Relaxed surfaces of Co6AlSi (P4/mmm)

Miller indices refer to the conventional cell with roughly a = 4.0 Å, c = 5.6 Å. A slab's termination, or an adsorbate's site, needn't be the most stable one. Unless it was free, the lattice is the bulk crystal's, which may come from another functional.

A (112) slab (5 Al, 30 Co and 5 Si atoms, net moment 41.6 μB), relaxed in RPBE:
40
Lattice="5.6597 0 0 0 8.0423 0 0 0 22.1354" pbc="T T F"
Al 0 2.068 6.923
Co 2.83 6.102 7.045
Co 2.83 1.981 7.109
Si 0 6.008 7.05
Co 1.391 8.017 7.101
Co 4.269 8.017 7.101
Co 1.493 4.082 7.158
Co 4.167 4.082 7.158
Co 0 0.024 9.021
Co 0 4.076 8.989
Co 1.433 6.03 9.043
Co 4.227 6.03 9.043
Al 2.83 0.049 9.09
Co 1.385 2.085 9.091
Co 4.275 2.085 9.091
Si 2.83 4.045 9.103
Co 1.399 4.037 11.023
Co 4.261 4.037 11.023
Co 1.399 0.098 11.113
Co 4.261 0.098 11.113
Si 0 2.068 11.068
Co 2.83 2.068 11.068
Al 0 6.089 11.068
Co 2.83 6.089 11.068
Si 2.83 0.091 13.033
Co 1.385 2.051 13.044
Co 4.275 2.051 13.044
Al 2.83 4.086 13.045
Co 0 0.059 13.146
Co 0 4.112 13.114
Co 1.433 6.148 13.092
Co 4.227 6.148 13.092
Co 1.493 0.054 14.978
Co 4.167 0.054 14.978
Co 2.83 2.154 15.026
Co 1.391 4.161 15.034
Co 4.269 4.161 15.034
Co 2.83 6.076 15.091
Si 0 6.17 15.085
Al 0 2.068 15.212

A (112) slab with H added as an adsorbate (10 Al, 60 Co, 1 H and 10 Si atoms, net moment 83.5 μB), relaxed in RPBE with the first 48 atoms held:
81
Lattice="5.6597 8.0423 0 -5.6597 8.0423 0 0 0 22.1354" pbc="T T F"
Al 0 2.068 5.673
Al 0 10.11 5.673
Si 0 6.008 5.8
Co -2.83 6.102 5.795
Co 2.83 6.102 5.795
Si 0 14.05 5.8
Co -1.493 4.082 5.908
Co 1.493 4.082 5.908
Co -4.269 8.017 5.851
Co -1.391 8.017 5.851
Co 1.391 8.017 5.851
Co 4.269 8.017 5.851
Co -2.83 10.024 5.859
Co 2.83 10.024 5.859
Co -1.493 12.124 5.908
Co 1.493 12.124 5.908
Co 0 4.076 7.739
Co 0 12.119 7.739
Co 0 0.024 7.771
Co -1.385 2.085 7.841
Co 1.385 2.085 7.841
Co -4.227 6.03 7.793
Co -1.433 6.03 7.793
Co 1.433 6.03 7.793
Co 4.227 6.03 7.793
Al -2.83 8.092 7.84
Co 0 8.066 7.771
Al 2.83 8.092 7.84
Co -1.385 10.127 7.841
Co 1.385 10.127 7.841
Si -2.83 4.045 7.853
Si 2.83 4.045 7.853
Si 0 2.068 9.818
Co -1.399 4.037 9.773
Co 1.399 4.037 9.773
Co -2.83 6.089 9.818
Al 0 6.089 9.818
Co 2.83 6.089 9.818
Co -2.83 10.11 9.818
Si 0 10.11 9.818
Co 2.83 10.11 9.818
Co -1.399 12.08 9.773
Co 1.399 12.08 9.773
Al 0 14.131 9.818
Co -4.261 8.141 9.863
Co -1.399 8.141 9.863
Co 1.399 8.141 9.863
Co 4.261 8.141 9.863
Co -1.386 2.054 11.793
Co 1.392 2.053 11.792
Al -2.83 4.091 11.793
Al 2.83 4.086 11.797
Co -4.224 6.154 11.846
Co -1.435 6.154 11.846
Co 1.434 6.151 11.836
Co 4.225 6.151 11.836
Si -2.83 8.133 11.778
Si 2.83 8.136 11.78
Co -1.392 10.096 11.792
Co 1.386 10.097 11.793
Co 0.007 0.065 11.893
Co 0.001 4.113 11.856
Co -0.007 8.107 11.893
Co -0.001 12.155 11.856
Co -4.151 8.082 13.746
Co -1.509 8.083 13.746
Co 1.492 8.103 13.722
Co 4.168 8.103 13.722
Co -1.382 4.154 13.78
Co 1.391 4.169 13.781
Co 2.83 6.079 13.836
Si 0 6.181 13.825
Co -2.83 10.225 13.823
Co 2.83 10.199 13.777
Co -1.391 12.211 13.781
Co 1.382 12.196 13.78
Si 0 14.224 13.825
Al 0.013 2.06 13.949
Co -2.83 6.038 13.852
Al -0.013 10.102 13.949
H -2.831 8.694 14.733

A (112) slab with H added as an adsorbate (10 Al, 60 Co, 1 H and 10 Si atoms, net moment 83.6 μB), relaxed in RPBE with the first 48 atoms held:
81
Lattice="5.6597 8.0423 0 -5.6597 8.0423 0 0 0 22.1354" pbc="T T F"
Al 0 2.068 5.673
Al 0 10.11 5.673
Si 0 6.008 5.8
Co -2.83 6.102 5.795
Co 2.83 6.102 5.795
Si 0 14.05 5.8
Co -1.493 4.082 5.908
Co 1.493 4.082 5.908
Co -4.269 8.017 5.851
Co -1.391 8.017 5.851
Co 1.391 8.017 5.851
Co 4.269 8.017 5.851
Co -2.83 10.024 5.859
Co 2.83 10.024 5.859
Co -1.493 12.124 5.908
Co 1.493 12.124 5.908
Co 0 4.076 7.739
Co 0 12.119 7.739
Co 0 0.024 7.771
Co -1.385 2.085 7.841
Co 1.385 2.085 7.841
Co -4.227 6.03 7.793
Co -1.433 6.03 7.793
Co 1.433 6.03 7.793
Co 4.227 6.03 7.793
Al -2.83 8.092 7.84
Co 0 8.066 7.771
Al 2.83 8.092 7.84
Co -1.385 10.127 7.841
Co 1.385 10.127 7.841
Si -2.83 4.045 7.853
Si 2.83 4.045 7.853
Si 0 2.068 9.818
Co -1.399 4.037 9.773
Co 1.399 4.037 9.773
Co -2.83 6.089 9.818
Al 0 6.089 9.818
Co 2.83 6.089 9.818
Co -2.83 10.11 9.818
Si 0 10.11 9.818
Co 2.83 10.11 9.818
Co -1.399 12.08 9.773
Co 1.399 12.08 9.773
Al 0 14.131 9.818
Co -4.261 8.141 9.863
Co -1.399 8.141 9.863
Co 1.399 8.141 9.863
Co 4.261 8.141 9.863
Co 1.389 2.048 11.79
Co -1.386 2.051 11.794
Al -2.83 4.088 11.792
Al 2.83 4.084 11.787
Co 1.436 6.144 11.844
Co 4.223 6.144 11.844
Co -4.225 6.152 11.837
Co -1.435 6.152 11.837
Si -2.83 8.14 11.785
Si 2.83 8.131 11.78
Co -1.389 10.09 11.79
Co 1.386 10.094 11.794
Co -0.001 0.061 11.887
Co 0.002 4.112 11.864
Co 0.001 8.103 11.887
Co -0.002 12.154 11.864
Co -4.168 8.092 13.723
Co -1.492 8.092 13.723
Co 1.487 8.107 13.725
Co 4.173 8.107 13.725
Co -1.382 4.159 13.777
Co 1.421 4.171 13.802
Co -2.83 6.072 13.835
Si 0.007 6.159 13.825
Co -2.83 10.174 13.827
Co 2.83 10.201 13.777
Co -1.421 12.213 13.802
Co 1.382 12.202 13.777
Si -0.007 14.201 13.825
Co 2.83 6.121 13.859
Al 0.015 2.079 13.952
Al -0.015 10.121 13.952
H -2.83 11.68 14.737

A (112) slab with H added as an adsorbate (10 Al, 60 Co, 1 H and 10 Si atoms, net moment 83.4 μB), relaxed in RPBE with the first 48 atoms held:
81
Lattice="5.6597 8.0423 0 -5.6597 8.0423 0 0 0 22.1354" pbc="T T F"
Al 0 2.068 5.673
Al 0 10.11 5.673
Si 0 6.008 5.8
Co -2.83 6.102 5.795
Co 2.83 6.102 5.795
Si 0 14.05 5.8
Co -1.493 4.082 5.908
Co 1.493 4.082 5.908
Co -4.269 8.017 5.851
Co -1.391 8.017 5.851
Co 1.391 8.017 5.851
Co 4.269 8.017 5.851
Co -2.83 10.024 5.859
Co 2.83 10.024 5.859
Co -1.493 12.124 5.908
Co 1.493 12.124 5.908
Co 0 4.076 7.739
Co 0 12.119 7.739
Co 0 0.024 7.771
Co -1.385 2.085 7.841
Co 1.385 2.085 7.841
Co -4.227 6.03 7.793
Co -1.433 6.03 7.793
Co 1.433 6.03 7.793
Co 4.227 6.03 7.793
Al -2.83 8.092 7.84
Co 0 8.066 7.771
Al 2.83 8.092 7.84
Co -1.385 10.127 7.841
Co 1.385 10.127 7.841
Si -2.83 4.045 7.853
Si 2.83 4.045 7.853
Si 0 2.068 9.818
Co -1.399 4.037 9.773
Co 1.399 4.037 9.773
Co -2.83 6.089 9.818
Al 0 6.089 9.818
Co 2.83 6.089 9.818
Co -2.83 10.11 9.818
Si 0 10.11 9.818
Co 2.83 10.11 9.818
Co -1.399 12.08 9.773
Co 1.399 12.08 9.773
Al 0 14.131 9.818
Co -4.261 8.141 9.863
Co -1.399 8.141 9.863
Co 1.399 8.141 9.863
Co 4.261 8.141 9.863
Co -1.387 2.05 11.793
Co 1.387 2.053 11.795
Al -2.83 4.086 11.793
Al 2.83 4.087 11.787
Co -4.226 6.149 11.838
Co -1.434 6.149 11.838
Co 1.439 6.151 11.844
Co 4.221 6.151 11.844
Si -2.83 8.135 11.783
Si 2.83 8.131 11.782
Co -1.387 10.095 11.795
Co 1.387 10.092 11.793
Co 0 0.061 11.885
Co 0.002 4.111 11.86
Co 0 8.103 11.885
Co -0.002 12.153 11.86
Co -4.173 8.083 13.725
Co -1.487 8.083 13.725
Co 1.493 8.097 13.721
Co 4.167 8.097 13.721
Co 1.415 4.148 13.795
Co -1.381 4.157 13.776
Co -2.83 6.066 13.835
Si 0.011 6.154 13.82
Co -2.83 10.15 13.792
Co 2.83 10.197 13.777
Co -1.415 12.19 13.795
Co 1.381 12.2 13.776
Si -0.011 14.197 13.82
Co 2.83 6.102 13.903
Al 0.007 2.07 13.958
Al -0.007 10.113 13.958
H 2.83 4.543 14.77

A (112) slab (10 Al, 60 Co and 10 Si atoms, net moment 83.9 μB), relaxed in RPBE with the first 48 atoms held:
80
Lattice="5.6597 8.0423 0 -5.6597 8.0423 0 0 0 22.1354" pbc="T T F"
Al 0 2.068 5.673
Al 0 10.11 5.673
Si 0 6.008 5.8
Co -2.83 6.102 5.795
Co 2.83 6.102 5.795
Si 0 14.05 5.8
Co -1.493 4.082 5.908
Co 1.493 4.082 5.908
Co -4.269 8.017 5.851
Co -1.391 8.017 5.851
Co 1.391 8.017 5.851
Co 4.269 8.017 5.851
Co -2.83 10.024 5.859
Co 2.83 10.024 5.859
Co -1.493 12.124 5.908
Co 1.493 12.124 5.908
Co 0 4.076 7.739
Co 0 12.119 7.739
Co 0 0.024 7.771
Co -1.385 2.085 7.841
Co 1.385 2.085 7.841
Co -4.227 6.03 7.793
Co -1.433 6.03 7.793
Co 1.433 6.03 7.793
Co 4.227 6.03 7.793
Al -2.83 8.092 7.84
Co 0 8.066 7.771
Al 2.83 8.092 7.84
Co -1.385 10.127 7.841
Co 1.385 10.127 7.841
Si -2.83 4.045 7.853
Si 2.83 4.045 7.853
Si 0 2.068 9.818
Co -1.399 4.037 9.773
Co 1.399 4.037 9.773
Co -2.83 6.089 9.818
Al 0 6.089 9.818
Co 2.83 6.089 9.818
Co -2.83 10.11 9.818
Si 0 10.11 9.818
Co 2.83 10.11 9.818
Co -1.399 12.08 9.773
Co 1.399 12.08 9.773
Al 0 14.131 9.818
Co -4.261 8.141 9.863
Co -1.399 8.141 9.863
Co 1.399 8.141 9.863
Co 4.261 8.141 9.863
Co -1.386 2.054 11.795
Co 1.386 2.053 11.794
Al -2.83 4.089 11.794
Al 2.83 4.089 11.793
Co -4.227 6.15 11.841
Co -1.432 6.15 11.841
Co 1.432 6.15 11.841
Co 4.227 6.15 11.841
Si -2.83 8.134 11.781
Si 2.83 8.134 11.782
Co -1.386 10.096 11.794
Co 1.386 10.096 11.795
Co 0 0.064 11.892
Co 0 4.112 11.86
Co 0 8.106 11.892
Co 0 12.155 11.86
Co -4.167 8.1 13.725
Co -1.493 8.1 13.726
Co 1.493 8.099 13.726
Co 4.167 8.099 13.726
Co -1.389 4.165 13.784
Co 1.389 4.165 13.783
Co -2.83 6.078 13.838
Co 2.83 6.078 13.84
Si -0.001 6.174 13.834
Co -2.83 10.201 13.778
Co 2.83 10.2 13.779
Co -1.389 12.207 13.783
Co 1.389 12.207 13.784
Si 0.001 14.216 13.834
Al 0.001 2.069 13.962
Al 0 10.112 13.962

A (112) slab with C added as an adsorbate (4 Al, 1 C, 24 Co and 4 Si atoms, net moment 30.9 μB), relaxed in RPBE with the first 16 atoms held:
33
Lattice="5.6597 0 0 0 8.0423 0 0 0 20.1249" pbc="T T F"
Al 0 2.068 5.681
Co 2.83 1.987 5.846
Si 0 6.01 5.831
Co 2.83 6.095 5.801
Co 1.395 8.015 5.827
Co 4.265 8.015 5.827
Co 1.484 4.084 5.918
Co 4.176 4.084 5.918
Co 0 0.018 7.736
Al 2.83 0.05 7.807
Co 1.393 2.089 7.834
Co 4.266 2.089 7.834
Si 2.83 4.044 7.845
Co 0 4.077 7.777
Co 1.441 6.028 7.808
Co 4.219 6.028 7.808
Co 1.391 0.102 9.848
Co 4.268 0.102 9.848
Si 0 2.064 9.773
Co 1.406 4.031 9.79
Co 4.254 4.031 9.79
Co 2.83 6.066 9.773
Co 2.83 2.065 9.851
Al 0 6.091 9.879
Co 1.297 2.123 11.705
Co 4.363 2.123 11.705
Si 2.83 0.309 11.812
Co 1.65 6.284 11.799
Co 4.009 6.284 11.799
Co 0 0.036 11.91
Al 2.83 4.09 11.912
Co 0 4.325 11.855
C 0 6.152 12.433

A (112) slab with C added as an adsorbate (4 Al, 1 C, 24 Co and 4 Si atoms, net moment 30.8 μB), relaxed in RPBE with the first 16 atoms held:
33
Lattice="5.6597 0 0 0 8.0423 0 0 0 20.1249" pbc="T T F"
Al 0 2.068 5.681
Co 2.83 1.987 5.846
Si 0 6.01 5.831
Co 2.83 6.095 5.801
Co 1.395 8.015 5.827
Co 4.265 8.015 5.827
Co 1.484 4.084 5.918
Co 4.176 4.084 5.918
Co 0 0.018 7.736
Al 2.83 0.05 7.807
Co 1.393 2.089 7.834
Co 4.266 2.089 7.834
Si 2.83 4.044 7.845
Co 0 4.077 7.777
Co 1.441 6.028 7.808
Co 4.219 6.028 7.808
Co 2.83 2.068 9.706
Co 1.367 0.127 9.847
Co 4.292 0.127 9.847
Si 0 2.099 9.812
Co 1.417 4.042 9.812
Co 4.243 4.042 9.812
Al 0 6.087 9.819
Co 2.83 6.126 9.908
Co 1.56 2.046 11.706
Co 4.1 2.046 11.706
Si 2.83 0.041 11.775
Co 1.377 6.178 11.807
Co 4.283 6.178 11.807
Co 0 4.038 11.9
Al 2.83 4.151 11.936
Co 0 0.161 11.957
C 0 2.13 12.524

A (112) slab (4 Al, 24 Co and 4 Si atoms, net moment 33.6 μB), relaxed in RPBE with the first 16 atoms held:
32
Lattice="5.6597 0 0 0 8.0423 0 0 0 20.1249" pbc="T T F"
Al 0 2.068 5.681
Co 2.83 1.987 5.846
Si 0 6.01 5.831
Co 2.83 6.095 5.801
Co 1.395 8.015 5.827
Co 4.265 8.015 5.827
Co 1.484 4.084 5.918
Co 4.176 4.084 5.918
Co 0 0.018 7.736
Al 2.83 0.05 7.807
Co 1.393 2.089 7.834
Co 4.266 2.089 7.834
Si 2.83 4.044 7.845
Co 0 4.077 7.777
Co 1.441 6.028 7.808
Co 4.219 6.028 7.808
Co 1.39 0.102 9.817
Co 4.27 0.102 9.817
Si 0 2.084 9.781
Co 2.83 2.054 9.845
Co 1.435 4.04 9.791
Co 4.225 4.04 9.791
Al 0 6.08 9.816
Co 2.83 6.111 9.889
Co 1.348 2.05 11.708
Co 4.311 2.05 11.708
Co 0 0.041 11.826
Si 2.83 0.125 11.796
Co 0 4.144 11.782
Co 1.435 6.162 11.799
Co 4.225 6.162 11.799
Al 2.83 4.066 11.947

A (112) slab with CO2H added as an adsorbate (10 Al, 1 C, 60 Co, 1 H, 2 O and 10 Si atoms, net moment 83 μB), relaxed in RPBE with the first 48 atoms held:
84
Lattice="5.6597 8.0423 0 -5.6597 8.0423 0 0 0 22.1354" pbc="T T F"
Al 0 2.068 5.673
Al 0 10.11 5.673
Si 0 6.008 5.8
Co -2.83 6.102 5.795
Co 2.83 6.102 5.795
Si 0 14.05 5.8
Co -1.493 4.082 5.908
Co 1.493 4.082 5.908
Co -4.269 8.017 5.851
Co -1.391 8.017 5.851
Co 1.391 8.017 5.851
Co 4.269 8.017 5.851
Co -2.83 10.024 5.859
Co 2.83 10.024 5.859
Co -1.493 12.124 5.908
Co 1.493 12.124 5.908
Co 0 4.076 7.739
Co 0 12.119 7.739
Co 0 0.024 7.771
Co -1.385 2.085 7.841
Co 1.385 2.085 7.841
Co -4.227 6.03 7.793
Co -1.433 6.03 7.793
Co 1.433 6.03 7.793
Co 4.227 6.03 7.793
Al -2.83 8.092 7.84
Co 0 8.066 7.771
Al 2.83 8.092 7.84
Co -1.385 10.127 7.841
Co 1.385 10.127 7.841
Si -2.83 4.045 7.853
Si 2.83 4.045 7.853
Si 0 2.068 9.818
Co -1.399 4.037 9.773
Co 1.399 4.037 9.773
Co -2.83 6.089 9.818
Al 0 6.089 9.818
Co 2.83 6.089 9.818
Co -2.83 10.11 9.818
Si 0 10.11 9.818
Co 2.83 10.11 9.818
Co -1.399 12.08 9.773
Co 1.399 12.08 9.773
Al 0 14.131 9.818
Co -4.261 8.141 9.863
Co -1.399 8.141 9.863
Co 1.399 8.141 9.863
Co 4.261 8.141 9.863
Co -1.403 2.049 11.772
Co 1.391 2.06 11.803
Al -2.825 4.094 11.778
Al 2.844 4.082 11.834
Co 4.231 6.137 11.846
Co -4.221 6.156 11.831
Co -1.436 6.16 11.833
Si -2.832 8.148 11.783
Si 2.822 8.123 11.777
Co -1.393 10.101 11.803
Co 1.387 10.097 11.785
Co 0.018 12.155 11.835
Co -0.003 0.068 11.878
Co -0.002 4.112 11.882
Co 1.431 6.131 11.857
Co 0.001 8.105 11.885
Co -4.189 8.084 13.722
Co -1.49 8.111 13.72
Co 1.472 8.119 13.725
Co 4.154 8.09 13.712
Co -1.402 4.157 13.777
Co -2.82 6.086 13.832
Si -0.014 6.166 13.829
Co 2.816 10.2 13.768
Co 1.41 12.212 13.759
Si 0.006 14.207 13.803
Al -0.055 2.052 13.902
Co 1.391 4.166 13.85
Co 2.788 6.131 13.861
Co -2.852 10.137 13.851
Al -0.015 10.166 13.932
Co -1.378 12.286 13.869
C -2.212 12.004 15.522
O -3.302 11.296 15.592
H -0.95 12.906 16.583
O -1.774 12.405 16.736

A (112) slab with CO2H added as an adsorbate (10 Al, 1 C, 60 Co, 1 H, 2 O and 10 Si atoms, net moment 83 μB), relaxed in RPBE with the first 48 atoms held:
84
Lattice="5.6597 8.0423 0 -5.6597 8.0423 0 0 0 22.1354" pbc="T T F"
Al 0 2.068 5.673
Al 0 10.11 5.673
Si 0 6.008 5.8
Co -2.83 6.102 5.795
Co 2.83 6.102 5.795
Si 0 14.05 5.8
Co -1.493 4.082 5.908
Co 1.493 4.082 5.908
Co -4.269 8.017 5.851
Co -1.391 8.017 5.851
Co 1.391 8.017 5.851
Co 4.269 8.017 5.851
Co -2.83 10.024 5.859
Co 2.83 10.024 5.859
Co -1.493 12.124 5.908
Co 1.493 12.124 5.908
Co 0 4.076 7.739
Co 0 12.119 7.739
Co 0 0.024 7.771
Co -1.385 2.085 7.841
Co 1.385 2.085 7.841
Co -4.227 6.03 7.793
Co -1.433 6.03 7.793
Co 1.433 6.03 7.793
Co 4.227 6.03 7.793
Al -2.83 8.092 7.84
Co 0 8.066 7.771
Al 2.83 8.092 7.84
Co -1.385 10.127 7.841
Co 1.385 10.127 7.841
Si -2.83 4.045 7.853
Si 2.83 4.045 7.853
Si 0 2.068 9.818
Co -1.399 4.037 9.773
Co 1.399 4.037 9.773
Co -2.83 6.089 9.818
Al 0 6.089 9.818
Co 2.83 6.089 9.818
Co -2.83 10.11 9.818
Si 0 10.11 9.818
Co 2.83 10.11 9.818
Co -1.399 12.08 9.773
Co 1.399 12.08 9.773
Al 0 14.131 9.818
Co -4.261 8.141 9.863
Co -1.399 8.141 9.863
Co 1.399 8.141 9.863
Co 4.261 8.141 9.863
Co -1.402 2.049 11.772
Co 1.391 2.06 11.802
Al -2.825 4.094 11.778
Al 2.844 4.083 11.832
Co 4.23 6.14 11.846
Co -4.221 6.156 11.831
Co -1.436 6.16 11.834
Si -2.832 8.149 11.783
Si 2.821 8.124 11.778
Co -1.393 10.102 11.804
Co 1.387 10.097 11.785
Co 0.018 12.156 11.836
Co -0.003 0.068 11.879
Co -0.002 4.112 11.879
Co 1.432 6.134 11.858
Co 0.001 8.106 11.885
Co -4.19 8.084 13.723
Co -1.489 8.113 13.722
Co 1.472 8.12 13.725
Co 4.155 8.091 13.711
Co -1.402 4.159 13.776
Co 1.384 4.166 13.841
Co -2.82 6.087 13.833
Si -0.015 6.168 13.83
Co 2.816 10.2 13.768
Co 1.411 12.214 13.756
Si 0.005 14.208 13.808
Al -0.056 2.054 13.901
Co 2.787 6.129 13.869
Co -2.854 10.138 13.851
Al -0.017 10.168 13.934
Co -1.374 12.293 13.86
C -2.23 12.079 15.512
O -3.256 11.272 15.607
O -1.833 12.634 16.679
H -2.434 12.297 17.381

A (112) slab with CO2H added as an adsorbate (10 Al, 1 C, 60 Co, 1 H, 2 O and 10 Si atoms, net moment 83.1 μB), relaxed in RPBE with the first 48 atoms held:
84
Lattice="5.6597 8.0423 0 -5.6597 8.0423 0 0 0 22.1354" pbc="T T F"
Al 0 2.068 5.673
Al 0 10.11 5.673
Si 0 6.008 5.8
Co -2.83 6.102 5.795
Co 2.83 6.102 5.795
Si 0 14.05 5.8
Co -1.493 4.082 5.908
Co 1.493 4.082 5.908
Co -4.269 8.017 5.851
Co -1.391 8.017 5.851
Co 1.391 8.017 5.851
Co 4.269 8.017 5.851
Co -2.83 10.024 5.859
Co 2.83 10.024 5.859
Co -1.493 12.124 5.908
Co 1.493 12.124 5.908
Co 0 4.076 7.739
Co 0 12.119 7.739
Co 0 0.024 7.771
Co -1.385 2.085 7.841
Co 1.385 2.085 7.841
Co -4.227 6.03 7.793
Co -1.433 6.03 7.793
Co 1.433 6.03 7.793
Co 4.227 6.03 7.793
Al -2.83 8.092 7.84
Co 0 8.066 7.771
Al 2.83 8.092 7.84
Co -1.385 10.127 7.841
Co 1.385 10.127 7.841
Si -2.83 4.045 7.853
Si 2.83 4.045 7.853
Si 0 2.068 9.818
Co -1.399 4.037 9.773
Co 1.399 4.037 9.773
Co -2.83 6.089 9.818
Al 0 6.089 9.818
Co 2.83 6.089 9.818
Co -2.83 10.11 9.818
Si 0 10.11 9.818
Co 2.83 10.11 9.818
Co -1.399 12.08 9.773
Co 1.399 12.08 9.773
Al 0 14.131 9.818
Co -4.261 8.141 9.863
Co -1.399 8.141 9.863
Co 1.399 8.141 9.863
Co 4.261 8.141 9.863
Co -1.391 2.046 11.788
Co 1.389 2.056 11.802
Al -2.827 4.085 11.782
Co -0.004 4.111 11.84
Al 2.847 4.093 11.818
Co -4.211 6.156 11.824
Co -1.439 6.152 11.827
Si -2.827 8.146 11.776
Si 2.829 8.12 11.783
Co -1.38 10.107 11.789
Co 1.386 10.094 11.789
Co -0.004 0.06 11.888
Co 1.446 6.145 11.853
Co 4.211 6.135 11.879
Co 0.005 8.101 11.889
Co 0.009 12.163 11.853
Co -4.163 8.101 13.72
Co -1.495 8.114 13.714
Co 1.478 8.129 13.728
Co 4.171 8.084 13.723
Co 1.328 4.147 13.753
Co -1.401 4.161 13.775
Co -2.826 6.084 13.833
Si -0.038 6.186 13.805
Co -2.85 10.202 13.786
Co 2.825 10.196 13.77
Co 1.41 12.202 13.761
Si 0.029 14.197 13.78
Al -0.024 10.149 13.947
Co -1.396 12.212 13.891
Al -0.025 2.054 13.955
Co 2.736 6.116 13.971
C -1.908 12.551 15.685
O 2.999 5.5 15.941
O -1.468 11.82 16.741
H -1.841 12.232 17.554

A (112) slab with CO2H added as an adsorbate (10 Al, 1 C, 60 Co, 1 H, 2 O and 10 Si atoms, net moment 83.8 μB), relaxed in RPBE with the first 48 atoms held:
84
Lattice="5.6597 8.0423 0 -5.6597 8.0423 0 0 0 22.1354" pbc="T T F"
Al 0 2.068 5.673
Al 0 10.11 5.673
Si 0 6.008 5.8
Co -2.83 6.102 5.795
Co 2.83 6.102 5.795
Si 0 14.05 5.8
Co -1.493 4.082 5.908
Co 1.493 4.082 5.908
Co -4.269 8.017 5.851
Co -1.391 8.017 5.851
Co 1.391 8.017 5.851
Co 4.269 8.017 5.851
Co -2.83 10.024 5.859
Co 2.83 10.024 5.859
Co -1.493 12.124 5.908
Co 1.493 12.124 5.908
Co 0 4.076 7.739
Co 0 12.119 7.739
Co 0 0.024 7.771
Co -1.385 2.085 7.841
Co 1.385 2.085 7.841
Co -4.227 6.03 7.793
Co -1.433 6.03 7.793
Co 1.433 6.03 7.793
Co 4.227 6.03 7.793
Al -2.83 8.092 7.84
Co 0 8.066 7.771
Al 2.83 8.092 7.84
Co -1.385 10.127 7.841
Co 1.385 10.127 7.841
Si -2.83 4.045 7.853
Si 2.83 4.045 7.853
Si 0 2.068 9.818
Co -1.399 4.037 9.773
Co 1.399 4.037 9.773
Co -2.83 6.089 9.818
Al 0 6.089 9.818
Co 2.83 6.089 9.818
Co -2.83 10.11 9.818
Si 0 10.11 9.818
Co 2.83 10.11 9.818
Co -1.399 12.08 9.773
Co 1.399 12.08 9.773
Al 0 14.131 9.818
Co -4.261 8.141 9.863
Co -1.399 8.141 9.863
Co 1.399 8.141 9.863
Co 4.261 8.141 9.863
Co -1.368 2.05 11.828
Al -2.832 4.08 11.782
Co 0.002 4.098 11.835
Al 2.834 4.068 11.797
Co -4.229 6.134 11.827
Co -1.434 6.146 11.827
Co 1.434 6.146 11.83
Co 4.229 6.136 11.829
Si -2.826 8.138 11.774
Si 2.828 8.128 11.769
Co -1.408 10.085 11.813
Co 1.389 10.089 11.784
Co 0.001 0.064 11.887
Co 1.391 2.046 11.857
Co -0.003 8.103 11.889
Co -0.004 12.138 11.851
Co -1.385 4.143 13.748
Co 1.355 4.185 13.738
Co -4.171 8.059 13.69
Co -1.486 8.086 13.721
Co 1.499 8.087 13.716
Co 4.163 8.087 13.7
Co -2.819 6.058 13.82
Co 2.836 6.065 13.819
Si -0.009 6.173 13.822
Co 2.842 10.187 13.774
Co -1.363 12.209 13.777
Co 1.397 12.196 13.775
Si 0.002 14.204 13.822
Al 0.022 10.101 13.933
Co -2.842 10.198 13.93
Al -0.016 2.045 14.21
O -3.039 10.193 15.969
O 0.343 2.026 16.088
C -4.134 10.129 16.592
H -4.084 10.125 17.695

A (112) slab with CO2H added as an adsorbate (10 Al, 1 C, 60 Co, 1 H, 2 O and 10 Si atoms, net moment 84.1 μB), relaxed in RPBE with the first 48 atoms held:
84
Lattice="5.6597 8.0423 0 -5.6597 8.0423 0 0 0 22.1354" pbc="T T F"
Al 0 2.068 5.673
Al 0 10.11 5.673
Si 0 6.008 5.8
Co -2.83 6.102 5.795
Co 2.83 6.102 5.795
Si 0 14.05 5.8
Co -1.493 4.082 5.908
Co 1.493 4.082 5.908
Co -4.269 8.017 5.851
Co -1.391 8.017 5.851
Co 1.391 8.017 5.851
Co 4.269 8.017 5.851
Co -2.83 10.024 5.859
Co 2.83 10.024 5.859
Co -1.493 12.124 5.908
Co 1.493 12.124 5.908
Co 0 4.076 7.739
Co 0 12.119 7.739
Co 0 0.024 7.771
Co -1.385 2.085 7.841
Co 1.385 2.085 7.841
Co -4.227 6.03 7.793
Co -1.433 6.03 7.793
Co 1.433 6.03 7.793
Co 4.227 6.03 7.793
Al -2.83 8.092 7.84
Co 0 8.066 7.771
Al 2.83 8.092 7.84
Co -1.385 10.127 7.841
Co 1.385 10.127 7.841
Si -2.83 4.045 7.853
Si 2.83 4.045 7.853
Si 0 2.068 9.818
Co -1.399 4.037 9.773
Co 1.399 4.037 9.773
Co -2.83 6.089 9.818
Al 0 6.089 9.818
Co 2.83 6.089 9.818
Co -2.83 10.11 9.818
Si 0 10.11 9.818
Co 2.83 10.11 9.818
Co -1.399 12.08 9.773
Co 1.399 12.08 9.773
Al 0 14.131 9.818
Co -4.261 8.141 9.863
Co -1.399 8.141 9.863
Co 1.399 8.141 9.863
Co 4.261 8.141 9.863
Co -1.381 2.041 11.784
Co 1.375 2.055 11.786
Al -2.821 4.077 11.772
Co -0.007 4.108 11.838
Al 2.852 4.072 11.824
Co -4.21 6.148 11.821
Co -1.433 6.142 11.828
Co 1.431 6.127 11.831
Si -2.83 8.139 11.764
Si 2.835 8.127 11.766
Co -1.354 10.096 11.847
Co 1.372 10.096 11.825
Co 0.001 0.049 11.885
Co 4.229 6.123 11.855
Co 0.006 8.097 11.887
Co -0.021 12.155 11.907
Co -4.159 8.092 13.713
Co -1.497 8.094 13.693
Co 1.503 8.075 13.697
Co 4.166 8.067 13.714
Co -2.878 10.178 13.744
Co 1.428 12.185 13.74
Co -1.396 4.15 13.773
Co 1.331 4.153 13.765
Co -2.825 6.071 13.827
Co 2.79 6.063 13.82
Si -0.021 6.174 13.83
Co 2.835 10.177 13.761
Si 0.042 14.209 13.793
Co -1.404 12.215 13.946
Al -0.024 2.042 13.957
Al 0.045 10.07 14.186
O -1.496 12.013 15.975
O -0.118 10.211 16.086
C -0.849 11.132 16.604
H -0.913 11.142 17.707
